Relaxed point defects in YIr2Si2 (I4/mmm)

Each is one defect in a periodic cell, named by the atoms that it adds and removes. Nearby atoms may have rearranged, and its site needn't be the most stable one. Unless it was free, the lattice is the bulk crystal's, which may come from another functional.

One Ir vacancy (Ir23Si24Y12), relaxed in r2SCAN:
59
Lattice="-6.095 6.095 -4.9664 -6.095 -6.095 -4.9664 -4.0633 -8.1267 9.9328" pbc="T T T"
Ir -12.189 -2.019 -7.437
Ir -10.139 -0.018 -7.446
Si -8.117 -0.007 -6.181
Si -8.101 -4.063 -6.144
Y -10.165 -2.032 -4.97
Y -6.098 2.033 -4.961
Y -6.09 -6.083 -4.94
Y -6.091 -2.045 -4.936
Si -12.19 -4.062 -3.743
Si -8.132 0.006 -3.75
Si -8.001 -4.065 -3.628
Ir -12.193 -6.098 -2.49
Ir -8.145 -6.115 -2.488
Ir -10.145 -4.062 -2.496
Ir -8.146 -2.014 -2.489
Ir -4.043 -2.013 -2.478
Ir -10.182 0.017 -2.505
Ir -6.091 -0.012 -2.477
Ir -8.133 2.031 -2.484
Ir -4.056 2.031 -2.473
Si -6.097 -5.962 -1.344
Si -6.098 -2.159 -1.343
Si -14.223 -6.098 -1.184
Si -10.166 -6.108 -1.229
Si -10.165 -2.019 -1.224
Si -2.021 -2.025 -1.215
Si -6.096 2.03 -1.224
Y -12.201 -8.119 0.013
Y -8.119 -8.117 -0.015
Y -12.193 -4.073 0.008
Y -8.116 -4.062 -0.026
Y -4.084 -4.063 -0.031
Y -8.116 -0.011 -0.016
Y -4.072 0 0.002
Si -10.15 -10.16 1.22
Si -10.17 -6.095 1.214
Si -6.106 -6.08 1.18
Si -10.153 -2.031 1.217
Si -6.113 -2.045 1.182
Si -2.039 -2.039 1.218
Ir -12.169 -10.18 2.503
Ir -8.121 -10.16 2.498
Ir -10.155 -8.129 2.484
Ir -6.096 -8.122 2.48
Ir -12.202 -6.096 2.482
Ir -8.129 -6.096 2.464
Ir -10.156 -4.063 2.478
Ir -6.114 -4.063 2.488
Ir -8.123 -2.026 2.487
Ir -4.092 -2.049 2.463
Si -4.075 -4.063 3.745
Si -8.125 -8.119 3.751
Si -8.134 -4.066 3.751
Y -6.089 -6.092 4.967
Si -8.107 -8.122 6.189
Si -8.113 -4.07 6.192
Si -8.251 -12.189 6.305
Ir -4.045 -6.094 7.444
Ir -6.072 -8.104 7.471

One Si vacancy (Ir24Si23Y12), relaxed in r2SCAN:
59
Lattice="-6.095 6.095 -4.9664 -6.095 -6.095 -4.9664 -4.0633 -8.1267 9.9328" pbc="T T T"
Ir -12.192 -2.01 -7.478
Ir -10.174 0.001 -7.482
Si -8.124 -4.063 -6.167
Si -8.16 0.003 -6.21
Y -10.225 -1.969 -5.017
Y -6.1 -6.092 -4.942
Y -6.106 -2.054 -4.926
Y -6.107 2.053 -4.923
Si -12.201 -4.051 -3.757
Si -8.145 0.001 -3.753
Si -8.131 -4.064 -3.72
Ir -12.19 -6.095 -2.491
Ir -8.109 -6.096 -2.513
Ir -6.099 -4.081 -2.509
Ir -10.176 -4.043 -2.493
Ir -8.152 -2.02 -2.489
Ir -4.049 -2.022 -2.475
Ir -10.176 0.002 -2.469
Ir -6.1 0.001 -2.479
Ir -8.153 2.02 -2.487
Ir -4.051 2.023 -2.468
Si -10.126 -6.096 -1.258
Si -14.213 -6.089 -1.212
Si -6.102 -2.065 -1.249
Si -10.167 -2.028 -1.21
Si -2.024 -2.031 -1.207
Si -6.106 2.07 -1.249
Y -8.078 -8.07 -0.052
Y -8.074 -4.117 -0.055
Y -4.126 -4.122 -0.056
Y -12.21 -8.119 0.034
Y -12.184 -4.069 0.004
Y -8.12 0.001 -0.001
Y -4.05 0 0.027
Si -10.156 -10.158 1.227
Si -14.226 -6.094 1.247
Si -10.15 -6.093 1.211
Si -6.11 -6.095 1.222
Si -10.151 -2.033 1.223
Si -6.104 -2.045 1.208
Si -2.038 -2.033 1.246
Ir -12.181 -10.173 2.498
Ir -8.127 -10.153 2.483
Ir -10.163 -8.124 2.48
Ir -6.111 -8.124 2.501
Ir -12.177 -6.078 2.487
Ir -8.138 -6.095 2.509
Ir -10.147 -4.062 2.479
Ir -6.11 -4.066 2.504
Ir -4.083 -2.05 2.477
Ir -8.121 -2.032 2.489
Si -8.139 -8.128 3.762
Si -8.13 -4.063 3.767
Si -4.072 -4.063 3.76
Y -6.095 -6.097 4.979
Si -8.12 -8.125 6.199
Si -8.129 -4.064 6.215
Ir -6.08 -8.125 7.465
Ir -4.055 -6.099 7.462
